Relaxed crystal structures

AuIr2S4 (P2/m), relaxed in r2SCAN:
{"group": "P2/m", "cell": {"a": 6.18, "b": 3.554, "c": 7.193, "beta": 106.8}, "sites": [["Au", "1c", 0, 0, 0.5], ["Ir", "1b", 0, 0.5, 0], ["Ir", "1d", 0.5, 0, 0], ["S", "2m", 0.8897, 0, 0.1685], ["S", "2n", 0.3904, 0.5, 0.1737]]}

AgIr2S4 (Fd-3m), relaxed in PBEsol:
{"group": "Fd-3m", "origin": 2, "cell": {"a": 10.042}, "sites": [["Ag", "8a", 0.125, 0.125, 0.125], ["Ir", "16d", 0.5, 0.5, 0.5], ["S", "32e", 0.2661, 0.2661, 0.2661]]}

AgIr2S4 (P2/m), relaxed in r2SCAN:
{"group": "P2/m", "cell": {"a": 6.169, "b": 3.555, "c": 7.429, "beta": 108.06}, "sites": [["Ag", "1c", 0, 0, 0.5], ["Ir", "1b", 0, 0.5, 0], ["Ir", "1d", 0.5, 0, 0], ["S", "2m", 0.8954, 0, 0.1662], ["S", "2n", 0.3957, 0.5, 0.169]]}

CuIr2Te4 (P2/m), relaxed in r2SCAN:
{"group": "P2/m", "cell": {"a": 7.084, "b": 4.102, "c": 5.436, "beta": 90.04}, "sites": [["Cu", "1c", 0, 0, 0.5], ["Ir", "1a", 0, 0, 0], ["Ir", "1e", 0.5, 0.5, 0], ["Te", "2m", 0.3401, 0, 0.2378], ["Te", "2n", 0.8285, 0.5, 0.2346]]}
